Relaxed structures from a DFT study of S on C's site at the triple Shockley stacking fault (5,3) on (0001) in SiC (P63mc); 4H polytype

They can include metastable forms, forms that only their symmetry keeps from distorting, and reference structures, such as a clean host or a free molecule. Many lattices were held, and may come from another functional. Learned potentials proposed many of the starting structures, and made any amorphous part.

A periodic cell with the fault and a point defect at one site (143 C, 1 S and 144 Si atoms), relaxed in r2SCAN:
288
Lattice="9.2277 -5.3276 0 0 10.6552 0 -1.538 -0.8879 30.1988" pbc="T T T"
S 0.001 0.001 1.829
C 4.618 -2.665 1.904
C 7.673 -2.637 1.912
C 3.109 0.004 1.912
C 6.153 0.001 1.896
C 7.678 2.636 1.912
C 1.558 2.691 1.912
C 4.612 2.663 1.904
C 0.002 5.332 1.904
C 3.077 5.329 1.896
C 6.121 5.331 1.912
C 1.552 7.964 1.912
Si 6.146 -3.547 2.539
Si 4.644 -0.894 2.53
Si 7.683 -0.859 2.53
Si 3.084 1.781 2.539
Si 6.132 1.755 2.53
Si 4.586 4.433 2.53
Si 1.547 4.469 2.53
Si 0.001 7.096 2.539
Si 3.098 7.083 2.53
Si 1.733 -0.999 2.612
Si 0.001 2.001 2.612
Si 7.497 4.328 2.612
C 6.151 -3.55 4.426
C 4.62 -0.89 4.424
C 7.691 -0.881 4.424
C 3.079 1.777 4.426
C 6.148 1.773 4.424
C 1.539 4.447 4.424
C 4.609 4.437 4.424
C 0.001 7.103 4.426
C 3.082 7.101 4.424
C 1.555 -0.897 4.451
C 0.001 1.795 4.451
C 7.674 4.431 4.451
Si 7.679 -4.433 5.064
Si 3.101 -1.789 5.082
Si 6.157 -1.773 5.061
Si 1.55 0.895 5.064
Si 4.615 0.884 5.062
Si 7.687 0.89 5.061
Si 6.129 3.538 5.082
Si 0.001 3.579 5.082
Si 3.073 3.554 5.061
Si 1.543 6.218 5.062
Si 4.615 6.212 5.061
Si 0.001 8.867 5.064
C 7.69 -4.44 6.948
C 1.537 0.888 6.948
C 3.073 3.552 6.95
C 0 8.88 6.948
C 3.082 -1.779 6.96
C 6.154 -1.776 6.95
C 4.613 0.886 6.95
C 7.689 0.89 6.95
C 6.146 3.549 6.96
C 0 3.558 6.96
C 1.539 6.218 6.95
C 4.615 6.214 6.95
Si 6.151 -3.552 7.578
Si 1.539 -0.888 7.578
Si 4.618 -0.888 7.583
Si 7.688 -0.884 7.582
Si 0 1.777 7.578
Si 3.076 1.776 7.578
Si 6.15 1.772 7.583
Si 1.54 4.443 7.582
Si 4.61 4.44 7.582
Si 7.689 4.439 7.578
Si 0 7.103 7.578
Si 3.078 7.1 7.583
C 6.151 -3.552 9.458
C 1.538 -0.888 9.457
C 4.615 -0.888 9.461
C 7.689 -0.887 9.461
C 0 1.776 9.457
C 3.075 1.776 9.458
C 6.151 1.774 9.461
C 1.538 4.44 9.461
C 4.612 4.439 9.461
C 7.689 4.439 9.457
C -0.001 7.103 9.458
C 3.076 7.102 9.461
Si 4.614 -2.664 10.09
Si 7.689 -2.664 10.088
Si 0 0 10.087
Si 3.076 0 10.088
Si 6.151 0 10.091
Si 1.538 2.664 10.088
Si 4.613 2.663 10.089
Si 7.689 2.663 10.088
Si 0 5.328 10.089
Si 3.075 5.327 10.091
Si 6.151 5.327 10.088
Si 1.538 7.991 10.088
C 4.614 -2.664 11.969
C 7.69 -2.664 11.968
C 0 0 11.967
C 3.076 0 11.968
C 6.152 0 11.97
C 1.538 2.664 11.968
C 4.613 2.664 11.969
C 7.69 2.664 11.968
C 0 5.328 11.969
C 3.076 5.328 11.97
C 6.152 5.328 11.968
C 1.538 7.991 11.968
Si 7.69 -4.44 12.597
Si 3.076 -1.776 12.598
Si 6.152 -1.776 12.599
Si 1.538 0.888 12.597
Si 4.614 0.888 12.598
Si 7.689 0.888 12.598
Si 0 3.552 12.598
Si 3.076 3.552 12.598
Si 6.152 3.552 12.598
Si 1.538 6.216 12.598
Si 4.614 6.215 12.598
Si 0 8.879 12.597
C 7.69 -4.44 14.478
C 3.076 -1.776 14.478
C 6.152 -1.776 14.479
C 1.538 0.888 14.477
C 4.614 0.888 14.478
C 7.69 0.888 14.478
C 0 3.552 14.478
C 3.076 3.552 14.479
C 6.152 3.552 14.478
C 1.538 6.216 14.479
C 4.614 6.216 14.478
C 0 8.879 14.478
Si 6.152 -3.552 15.107
Si 1.538 -0.888 15.106
Si 4.614 -0.888 15.107
Si 7.69 -0.888 15.107
Si 0 1.776 15.106
Si 3.076 1.776 15.107
Si 6.152 1.776 15.107
Si 1.538 4.44 15.107
Si 4.614 4.44 15.107
Si 7.69 4.44 15.107
Si 0 7.104 15.107
Si 3.076 7.104 15.107
C 6.152 -3.551 16.986
C 1.539 -0.887 16.986
C 4.614 -0.888 16.987
C 7.69 -0.888 16.987
C 0.001 1.776 16.986
C 3.077 1.776 16.987
C 6.152 1.776 16.986
C 1.538 4.44 16.987
C 4.614 4.44 16.987
C 7.69 4.44 16.987
C 0 7.103 16.986
C 3.076 7.104 16.987
Si 4.614 -2.663 17.62
Si 7.69 -2.664 17.619
Si 0 0 17.62
Si 3.076 0.001 17.62
Si 6.152 0 17.62
Si 1.539 2.664 17.62
Si 4.615 2.664 17.62
Si 7.69 2.664 17.62
Si 0 5.328 17.62
Si 3.076 5.328 17.62
Si 6.152 5.328 17.62
Si 1.538 7.992 17.619
C 4.613 -2.663 19.506
C 7.69 -2.665 19.504
C 0 0 19.506
C 3.077 0.001 19.506
C 6.152 -0.001 19.506
C 1.539 2.664 19.506
C 4.615 2.665 19.504
C 7.69 2.664 19.506
C 0 5.327 19.506
C 3.076 5.328 19.506
C 6.152 5.328 19.506
C 1.537 7.992 19.504
Si 6.151 -3.552 20.133
Si 1.538 -0.888 20.133
Si 4.614 -0.888 20.134
Si 7.69 -0.89 20.132
Si 0 1.776 20.133
Si 3.078 1.777 20.132
Si 6.152 1.776 20.133
Si 1.538 4.44 20.134
Si 4.614 4.44 20.133
Si 7.69 4.44 20.133
Si 0 7.103 20.133
Si 3.074 7.105 20.132
C 6.15 -3.552 22.013
C 1.538 -0.887 22.013
C 4.613 -0.888 22.016
C 7.689 -0.893 22.012
C 0.001 1.776 22.013
C 3.08 1.778 22.011
C 6.152 1.775 22.013
C 1.538 4.44 22.015
C 4.613 4.441 22.013
C 7.689 4.44 22.013
C -0.001 7.102 22.013
C 3.071 7.106 22.011
Si 7.69 -4.439 22.642
Si 3.075 -1.775 22.644
Si 6.151 -1.777 22.644
Si 1.543 0.891 22.636
Si 4.615 0.888 22.644
Si 7.69 0.882 22.637
Si 0 3.55 22.644
Si 3.077 3.553 22.644
Si 6.151 3.551 22.642
Si 1.536 6.216 22.644
Si 4.609 6.218 22.637
Si 0 8.879 22.641
C 7.69 -4.438 24.52
C 3.076 -1.774 24.528
C 6.151 -1.777 24.528
C 1.547 0.893 24.512
C 4.616 0.888 24.528
C 7.69 0.878 24.512
C 0.002 3.551 24.528
C 3.077 3.554 24.528
C 6.151 3.552 24.52
C 1.536 6.215 24.528
C 4.606 6.221 24.512
C 0.001 8.879 24.52
Si 0.011 0.006 25.143
Si 7.69 2.652 25.143
Si 6.142 5.334 25.143
Si 4.612 -2.664 25.159
Si 7.69 -2.664 25.164
Si 3.077 0.003 25.159
Si 6.154 -0.001 25.159
Si 1.541 2.664 25.159
Si 4.615 2.665 25.164
Si -0.001 5.327 25.159
Si 3.076 5.33 25.159
Si 1.538 7.992 25.164
C 7.691 -2.672 27.047
C 0.037 0.021 27.01
C 7.691 2.624 27.011
C 4.623 2.669 27.047
C 6.118 5.349 27.011
C 1.532 7.996 27.047
C 4.611 -2.661 27.057
C 3.081 0.003 27.057
C 6.153 -0.004 27.057
C 1.543 2.667 27.057
C 0.001 5.324 27.057
C 3.073 5.33 27.057
Si 7.691 -4.501 27.661
Si 3.067 -1.776 27.669
Si 6.159 -1.784 27.67
Si 1.542 0.89 27.665
Si 4.62 0.898 27.669
Si 7.691 0.886 27.665
Si -0.005 3.544 27.669
Si 3.087 3.552 27.669
Si 6.207 3.584 27.662
Si 1.534 6.225 27.669
Si 4.612 6.218 27.665
Si -0.053 8.912 27.662
Si 7.691 4.44 29.495
C 7.691 -4.365 29.565
C 3.085 -1.778 29.572
C 6.152 -1.767 29.572
C 1.533 0.885 29.579
C 4.609 0.884 29.572
C 7.691 0.896 29.579
C 3.07 3.549 29.572
C 6.089 3.516 29.565
C 0.002 3.56 29.572
C 1.546 6.212 29.571
C 4.621 6.213 29.579
C 0.065 8.843 29.565
Si 3.078 -3.552 30.191
Si 6.159 -3.539 30.189
Si 1.546 -0.899 30.19
Si 4.615 -0.887 30.18
Si -0.005 1.789 30.189
Si 3.076 1.776 30.191
Si 6.139 1.776 30.19
Si -1.537 4.442 30.191
Si 1.539 4.441 30.18
Si 4.608 4.429 30.19
Si 0.015 7.104 30.19

A periodic cell with the fault and a point defect at one site (143 C, 1 S and 144 Si atoms), relaxed in r2SCAN:
288
Lattice="9.2277 -5.3276 0 0 10.6552 0 -1.538 -0.8879 30.1988" pbc="T T T"
Si 4.62 -2.662 0.009
Si 7.684 -2.651 -0.002
Si 3.088 0.003 -0.001
Si 6.154 0.01 0.021
Si 1.546 2.673 -0.001
Si 4.609 2.661 0.004
Si 7.696 2.654 0
Si 0.005 5.332 0.009
Si 3.086 5.325 0.021
Si 6.147 5.338 0
Si 1.546 7.98 -0.002
C 4.624 -2.66 1.902
C 7.679 -2.627 1.898
S -0.055 -0.032 1.93
C 3.108 -0.003 1.899
C 6.15 0.021 1.908
C 4.571 2.639 1.872
C 7.712 2.607 1.863
C 1.552 2.693 1.899
C 0.008 5.334 1.901
C 3.093 5.316 1.908
C 6.114 5.375 1.863
C 1.564 7.964 1.898
Si 6.152 -3.551 2.533
Si 4.653 -0.888 2.536
Si 7.679 -0.842 2.535
Si 3.076 1.776 2.535
Si 1.557 4.473 2.536
Si 0.001 7.103 2.532
Si 3.111 7.071 2.535
Si 1.748 -1.008 2.614
Si 6.128 1.842 2.573
Si 0.001 2.017 2.614
Si 4.659 4.385 2.573
Si 7.144 4.124 2.763
C 6.153 -3.556 4.419
C 1.558 -0.897 4.443
C 4.615 -0.898 4.421
C 7.691 -0.886 4.421
C 0.003 1.798 4.443
C 3.076 1.776 4.421
C 1.53 4.446 4.421
C -0.003 7.106 4.419
C 3.078 7.104 4.421
C 6.141 1.73 4.453
C 4.569 4.454 4.453
C 7.712 4.452 4.493
Si 6.124 3.536 4.995
Si 7.687 -4.439 5.065
Si 3.098 -1.791 5.073
Si 6.156 -1.775 5.055
Si 1.547 0.893 5.058
Si 4.615 0.872 5.067
Si 7.679 0.884 5.064
Si -0.002 3.579 5.072
Si 3.063 3.56 5.067
Si 1.54 6.219 5.055
Si 4.605 6.208 5.064
Si 0 8.877 5.065
C 6.15 -1.775 6.947
C 1.531 0.884 6.945
C 6.137 3.543 6.937
C 1.538 6.214 6.947
C 7.686 -4.436 6.952
C 3.078 -1.781 6.955
C 4.602 0.882 6.955
C 7.69 0.888 6.954
C 3.065 3.544 6.955
C -0.004 3.556 6.955
C 4.614 6.216 6.954
C 0.001 8.874 6.952
Si 6.149 -3.551 7.576
Si 1.534 -0.893 7.574
Si 4.613 -0.889 7.577
Si 7.685 -0.885 7.577
Si -0.006 1.775 7.574
Si 3.07 1.772 7.577
Si 6.145 1.781 7.567
Si 1.537 4.439 7.577
Si 4.615 4.431 7.567
Si 7.674 4.431 7.559
Si -0.001 7.101 7.576
Si 3.076 7.098 7.577
C 6.149 -3.553 9.461
C 1.536 -0.89 9.458
C 4.611 -0.891 9.462
C 7.686 -0.89 9.461
C -0.003 1.775 9.458
C 3.071 1.773 9.462
C 6.148 1.772 9.458
C 1.534 4.439 9.462
C 4.609 4.438 9.458
C 7.686 4.437 9.452
C -0.002 7.101 9.461
C 3.073 7.101 9.461
Si 4.611 -2.666 10.086
Si 7.687 -2.665 10.085
Si -0.005 -0.003 10.08
Si 3.073 -0.002 10.085
Si 6.149 0 10.085
Si 1.534 2.662 10.085
Si 4.611 2.662 10.082
Si 7.685 2.662 10.081
Si -0.003 5.326 10.086
Si 3.074 5.325 10.085
Si 6.148 5.324 10.081
Si 1.535 7.989 10.085
C 4.612 -2.665 11.972
C 7.688 -2.665 11.971
C -0.003 -0.002 11.968
C 3.073 -0.002 11.971
C 6.149 -0.001 11.972
C 1.535 2.663 11.971
C 4.611 2.662 11.97
C 7.687 2.663 11.969
C -0.003 5.326 11.972
C 3.073 5.326 11.972
C 6.15 5.326 11.969
C 1.536 7.991 11.971
Si 7.687 -4.441 12.593
Si 3.074 -1.777 12.595
Si 6.15 -1.777 12.595
Si 1.535 0.886 12.594
Si 4.612 0.887 12.595
Si 7.687 0.887 12.594
Si -0.002 3.551 12.595
Si 3.074 3.55 12.595
Si 6.149 3.55 12.593
Si 1.536 6.215 12.595
Si 4.612 6.214 12.594
Si -0.003 8.878 12.593
C 7.688 -4.441 14.481
C 3.075 -1.776 14.482
C 6.15 -1.777 14.482
C 1.536 0.887 14.481
C 4.612 0.887 14.482
C 7.688 0.888 14.482
C -0.001 3.551 14.482
C 3.074 3.551 14.482
C 6.15 3.551 14.481
C 1.536 6.215 14.482
C 4.613 6.215 14.482
C -0.002 8.879 14.481
Si 6.151 -3.552 15.105
Si 1.536 -0.888 15.105
Si 4.613 -0.888 15.105
Si 7.688 -0.888 15.105
Si -0.002 1.775 15.105
Si 3.074 1.775 15.105
Si 6.15 1.775 15.105
Si 1.537 4.439 15.105
Si 4.612 4.439 15.105
Si 7.688 4.439 15.105
Si -0.001 7.103 15.105
Si 3.075 7.103 15.105
C 6.152 -3.552 16.991
C 1.537 -0.888 16.991
C 4.614 -0.888 16.991
C 7.689 -0.888 16.991
C 0 1.776 16.991
C 3.075 1.776 16.991
C 6.151 1.776 16.991
C 1.538 4.44 16.991
C 4.614 4.44 16.991
C 7.689 4.44 16.991
C 0 7.104 16.991
C 3.076 7.104 16.991
Si 4.614 -2.664 17.619
Si 7.689 -2.664 17.619
Si 0 0 17.62
Si 3.075 0 17.619
Si 6.152 0 17.619
Si 1.537 2.664 17.619
Si 4.613 2.664 17.62
Si 7.689 2.664 17.62
Si 0 5.328 17.619
Si 3.076 5.328 17.619
Si 6.151 5.328 17.62
Si 1.538 7.992 17.619
C 4.614 -2.664 19.511
C 7.69 -2.664 19.511
C 0 0 19.511
C 3.076 0 19.511
C 6.152 0 19.511
C 1.538 2.664 19.511
C 4.614 2.664 19.511
C 7.69 2.664 19.512
C 0 5.328 19.511
C 3.076 5.328 19.511
C 6.152 5.328 19.512
C 1.538 7.992 19.511
Si 6.152 -3.551 20.133
Si 1.538 -0.888 20.133
Si 4.614 -0.888 20.132
Si 7.69 -0.888 20.133
Si 0 1.776 20.133
Si 3.076 1.776 20.133
Si 6.152 1.776 20.133
Si 1.538 4.44 20.132
Si 4.614 4.44 20.133
Si 7.69 4.44 20.133
Si 0 7.104 20.133
Si 3.076 7.104 20.133
C 6.151 -3.551 22.019
C 1.538 -0.888 22.019
C 4.614 -0.888 22.018
C 7.69 -0.888 22.019
C 0 1.776 22.019
C 3.076 1.776 22.019
C 6.152 1.776 22.019
C 1.538 4.44 22.018
C 4.613 4.44 22.019
C 7.69 4.44 22.02
C 0 7.103 22.019
C 3.075 7.104 22.019
Si 7.689 -4.439 22.642
Si 3.076 -1.775 22.643
Si 6.151 -1.775 22.643
Si 1.538 0.888 22.643
Si 4.614 0.887 22.643
Si 7.69 0.887 22.643
Si 0 3.552 22.643
Si 3.075 3.552 22.643
Si 6.151 3.552 22.642
Si 1.538 6.215 22.643
Si 4.613 6.216 22.643
Si 0.001 8.879 22.642
C 7.69 -4.437 24.529
C 3.078 -1.775 24.529
C 6.152 -1.774 24.529
C 1.539 0.889 24.529
C 4.614 0.887 24.529
C 7.691 0.887 24.529
C 0.002 3.553 24.529
C 3.075 3.553 24.529
C 6.151 3.552 24.529
C 1.54 6.215 24.529
C 4.613 6.218 24.529
C 0.002 8.879 24.529
Si 4.616 -2.661 25.16
Si 7.691 -2.658 25.155
Si 0.001 0.001 25.152
Si 3.076 0 25.161
Si 6.152 0.001 25.161
Si 1.538 2.665 25.161
Si 4.61 2.662 25.154
Si 7.691 2.662 25.153
Si 0.003 5.328 25.16
Si 3.077 5.328 25.161
Si 6.151 5.33 25.153
Si 1.543 7.99 25.155
C 7.691 -2.652 27.047
C 0 0 27.045
C 4.606 2.66 27.043
C 7.692 2.663 27.046
C 6.152 5.33 27.046
C 1.549 7.987 27.047
C 4.618 -2.659 27.052
C 3.075 0 27.054
C 6.153 0.004 27.054
C 1.537 2.664 27.054
C 0.006 5.329 27.052
C 3.079 5.327 27.054
Si 7.69 -4.423 27.646
Si 6.139 3.545 27.647
Si 0.014 8.872 27.646
Si 3.082 -1.774 27.681
Si 6.152 -1.769 27.681
Si 1.537 0.887 27.674
Si 4.613 0.887 27.681
Si 7.695 0.886 27.675
Si 0.005 3.556 27.681
Si 3.075 3.551 27.681
Si 1.544 6.212 27.682
Si 4.615 6.221 27.675
C 7.691 -4.419 29.541
C 6.14 3.545 29.535
C 0.019 8.87 29.541
C 3.081 -1.774 29.569
C 6.155 -1.768 29.569
C 1.533 0.885 29.56
C 4.614 0.892 29.563
C 7.698 0.888 29.559
C 0.004 3.555 29.569
C 3.079 3.55 29.563
C 1.546 6.214 29.57
C 4.618 6.223 29.559
Si 7.693 4.441 29.97

A periodic cell with the fault and a point defect at one site (143 C, 1 S and 144 Si atoms), relaxed in r2SCAN:
288
Lattice="9.2277 -5.3276 0 0 10.6552 0 -1.538 -0.8879 30.1988" pbc="T T T"
Si 4.619 -2.664 0.003
Si 6.153 -0.001 0.005
Si 4.613 2.662 0.006
Si 0.003 5.33 0.003
Si 3.077 5.327 0.005
C 4.624 -2.669 1.898
C 7.671 -2.638 1.897
S -0.005 -0.004 1.918
C 3.112 0.004 1.894
C 6.152 -0.001 1.9
C 7.678 2.628 1.893
C 1.561 2.691 1.894
C 4.606 2.658 1.9
C 0.002 5.337 1.898
C 3.076 5.327 1.9
C 6.116 5.333 1.893
C 1.552 7.96 1.897
Si 6.148 -3.55 2.543
Si 4.643 -0.902 2.543
Si 7.69 -0.857 2.544
Si 3.082 1.778 2.543
Si 6.129 1.758 2.544
Si 4.588 4.427 2.544
Si 1.542 4.469 2.543
Si 0 7.097 2.543
Si 3.104 7.086 2.544
Si 1.801 -1.037 2.644
Si 0.004 2.076 2.644
Si 7.417 4.28 2.647
C 6.155 -3.552 4.42
C 4.623 -0.89 4.422
C 7.69 -0.882 4.422
C 3.079 1.776 4.42
C 6.149 1.77 4.423
C 1.542 4.446 4.422
C 4.608 4.438 4.423
C 0.003 7.105 4.42
C 3.083 7.099 4.422
C 1.553 -0.895 4.453
C 0.002 1.79 4.453
C 7.68 4.432 4.453
Si 7.687 -4.434 5.073
Si 3.104 -1.791 5.078
Si 6.161 -1.77 5.068
Si 1.548 0.892 5.071
Si 4.621 0.882 5.068
Si 7.685 0.888 5.066
Si 6.128 3.536 5.077
Si 0.002 3.581 5.078
Si 3.076 3.558 5.068
Si 1.549 6.218 5.068
Si 4.613 6.209 5.066
Si 0.005 8.872 5.073
C 7.695 -4.438 6.949
C 6.159 -1.775 6.949
C 1.543 0.889 6.947
C 4.617 0.888 6.95
C 7.694 0.892 6.948
C 3.079 3.552 6.95
C 1.544 6.22 6.95
C 4.62 6.215 6.948
C 0.005 8.88 6.949
C 3.086 -1.778 6.954
C 6.15 3.549 6.954
C 0.005 3.56 6.954
Si 6.154 -3.551 7.585
Si 1.545 -0.887 7.583
Si 4.62 -0.888 7.587
Si 7.694 -0.883 7.586
Si 0.006 1.78 7.582
Si 3.08 1.776 7.585
Si 6.155 1.775 7.586
Si 1.543 4.443 7.587
Si 4.616 4.441 7.586
Si 7.691 4.439 7.583
Si 0.003 7.103 7.585
Si 3.084 7.102 7.586
C 6.154 -3.552 9.46
C 1.541 -0.888 9.459
C 4.617 -0.888 9.46
C 7.692 -0.887 9.462
C 0.003 1.777 9.458
C 3.078 1.776 9.46
C 6.154 1.775 9.462
C 1.54 4.44 9.46
C 4.615 4.44 9.462
C 7.691 4.44 9.457
C 0.002 7.104 9.46
C 3.079 7.103 9.462
Si 4.618 -2.663 10.091
Si 7.69 -2.665 10.093
Si 0 -0.001 10.091
Si 3.081 0.001 10.09
Si 6.152 -0.001 10.095
Si 1.542 2.665 10.09
Si 4.614 2.663 10.094
Si 7.694 2.665 10.09
Si 0.004 5.329 10.091
Si 3.076 5.326 10.095
Si 6.156 5.329 10.09
Si 1.538 7.99 10.093
C 4.615 -2.664 11.972
C 7.691 -2.664 11.97
C 0.001 0 11.969
C 3.077 0 11.971
C 6.153 0 11.972
C 1.539 2.664 11.971
C 4.615 2.664 11.971
C 7.691 2.664 11.971
C 0.001 5.328 11.972
C 3.077 5.327 11.972
C 6.153 5.327 11.971
C 1.539 7.991 11.971
Si 7.692 -4.439 12.595
Si 3.075 -1.778 12.6
Si 6.155 -1.775 12.596
Si 1.537 0.886 12.599
Si 4.616 0.889 12.596
Si 7.689 0.887 12.6
Si -0.001 3.55 12.6
Si 3.078 3.552 12.596
Si 6.15 3.55 12.6
Si 1.54 6.217 12.596
Si 4.613 6.214 12.6
Si 0.003 8.88 12.595
C 7.689 -4.441 14.481
C 3.075 -1.777 14.482
C 6.151 -1.777 14.482
C 1.537 0.887 14.481
C 4.613 0.886 14.482
C 7.689 0.887 14.482
C -0.001 3.551 14.482
C 3.075 3.55 14.482
C 6.151 3.551 14.482
C 1.537 6.214 14.482
C 4.613 6.214 14.482
C -0.001 8.878 14.481
Si 6.15 -3.554 15.106
Si 1.538 -0.889 15.102
Si 4.612 -0.89 15.106
Si 7.69 -0.889 15.102
Si 0 1.775 15.102
Si 3.074 1.774 15.106
Si 6.152 1.775 15.102
Si 1.536 4.438 15.106
Si 4.614 4.439 15.102
Si 7.688 4.438 15.106
Si -0.002 7.102 15.106
Si 3.076 7.103 15.102
C 6.15 -3.554 16.992
C 1.536 -0.89 16.991
C 4.612 -0.89 16.992
C 7.688 -0.89 16.991
C -0.002 1.774 16.991
C 3.074 1.774 16.992
C 6.15 1.774 16.991
C 1.536 4.438 16.992
C 4.612 4.438 16.991
C 7.688 4.438 16.992
C -0.002 7.102 16.992
C 3.074 7.102 16.991
Si 4.612 -2.666 17.616
Si 7.687 -2.666 17.617
Si -0.002 -0.002 17.617
Si 3.074 -0.002 17.616
Si 6.149 -0.002 17.617
Si 1.536 2.662 17.616
Si 4.611 2.662 17.617
Si 7.687 2.662 17.616
Si -0.002 5.326 17.616
Si 3.073 5.325 17.617
Si 6.15 5.325 17.616
Si 1.535 7.989 17.617
C 4.609 -2.667 19.511
C 7.685 -2.667 19.512
C -0.004 -0.003 19.512
C 3.071 -0.004 19.511
C 6.147 -0.003 19.512
C 1.533 2.66 19.511
C 4.609 2.661 19.512
C 7.685 2.66 19.511
C -0.005 5.324 19.511
C 3.071 5.324 19.512
C 6.147 5.324 19.511
C 1.533 7.988 19.512
Si 6.147 -3.555 20.129
Si 1.534 -0.891 20.13
Si 4.61 -0.891 20.129
Si 7.685 -0.891 20.129
Si -0.004 1.773 20.13
Si 3.072 1.773 20.129
Si 6.147 1.772 20.13
Si 1.534 4.437 20.129
Si 4.609 4.436 20.13
Si 7.686 4.437 20.129
Si -0.004 7.1 20.129
Si 3.071 7.1 20.129
C 6.148 -3.554 22.02
C 1.535 -0.89 22.02
C 4.611 -0.891 22.019
C 7.687 -0.891 22.02
C -0.003 1.773 22.02
C 3.073 1.773 22.019
C 6.149 1.773 22.02
C 1.535 4.437 22.019
C 4.61 4.437 22.02
C 7.686 4.437 22.02
C -0.003 7.1 22.02
C 3.072 7.101 22.02
Si 7.686 -4.442 22.636
Si 3.075 -1.778 22.639
Si 6.148 -1.779 22.637
Si 1.537 0.886 22.638
Si 4.61 0.884 22.637
Si 7.688 0.885 22.638
Si 3.072 3.549 22.637
Si 6.149 3.549 22.638
Si -0.002 3.55 22.639
Si 1.534 6.212 22.637
Si 4.611 6.214 22.639
Si -0.003 8.876 22.636
C 7.689 -4.44 24.53
C 3.077 -1.778 24.531
C 6.15 -1.776 24.53
C 1.538 0.887 24.531
C 4.612 0.885 24.53
C 7.689 0.885 24.531
C 6.149 3.549 24.531
C 0 3.551 24.531
C 3.073 3.55 24.53
C 1.538 6.212 24.53
C 4.611 6.214 24.531
C 0 8.877 24.53
Si 7.69 -2.66 25.149
Si 0.002 0 25.147
Si 4.609 2.66 25.148
Si 7.689 2.66 25.147
Si 6.149 5.327 25.147
Si 1.542 7.987 25.148
Si 4.614 -2.665 25.155
Si 3.075 -0.003 25.155
Si 6.151 -0.001 25.155
Si 1.537 2.663 25.155
Si 0 5.326 25.154
Si 3.076 5.325 25.156
C 7.692 -2.652 27.047
C 0.004 0.001 27.047
C 4.606 2.658 27.047
C 7.693 2.663 27.047
C 6.154 5.329 27.048
C 1.55 7.986 27.047
C 4.619 -2.664 27.056
C 3.078 -0.002 27.056
C 6.153 0.002 27.056
C 1.539 2.664 27.056
C 0.004 5.33 27.055
C 3.079 5.326 27.056
Si 7.693 -4.423 27.637
Si 6.139 3.543 27.637
Si 0.018 8.872 27.637
Si 3.082 -1.777 27.674
Si 6.154 -1.772 27.674
Si 1.541 0.888 27.67
Si 4.614 0.885 27.674
Si 7.692 0.886 27.67
Si 0.004 3.556 27.674
Si 3.075 3.551 27.674
Si 1.544 6.213 27.674
Si 4.615 6.216 27.671
C 7.692 -4.42 29.541
C 6.136 3.541 29.54
C 0.02 8.87 29.541
C 3.08 -1.778 29.568
C 6.155 -1.774 29.569
C 1.539 0.887 29.568
C 4.613 0.887 29.569
C 7.692 0.889 29.568
C 3.076 3.549 29.569
C 0.001 3.555 29.568
C 1.543 6.215 29.569
C 4.618 6.215 29.568
Si 7.691 4.439 29.932
Si 6.145 -3.544 30.194
Si 1.553 -0.885 30.191
Si 0.012 1.785 30.191
Si 6.151 1.765 30.192
Si 4.605 4.443 30.192
Si 0.004 7.092 30.194
